Relaxed structures: AuGa2 with Zn on 3 of 14 Ga sites

The cell and atoms relaxed within their starting symmetry. The learned potential PET-MAD chose the sites of any additives.

The crystal (Au7Ga11Zn3), relaxed in r2SCAN:
21
Lattice="7.4283 0.0008 -0.0166 -1.2373 7.3359 -0.0068 -1.2542 -1.4766 7.1681" pbc="T T T"
Au 7.414 0.037 0.016
Ga 1.182 6.482 0.213
Zn 6.14 4.813 0.75
Au 1.229 3.99 1.002
Zn 3.747 3.128 1.244
Ga 1.273 1.512 1.788
Au 3.704 0.583 2.035
Ga 6.211 -0.252 2.319
Ga 2.482 5.401 2.796
Au 4.937 4.602 3.081
Ga -0.027 3.824 3.306
Ga 4.934 2.089 3.77
Au -0.008 1.289 4.076
Ga 2.427 0.364 4.328
Zn -1.238 6.107 4.887
Au 1.253 5.217 5.12
Ga 3.752 4.396 5.413
Ga 1.25 2.712 5.898
Au 3.707 1.864 6.088
Ga -1.252 1.056 6.371
Ga 3.678 -0.613 6.93
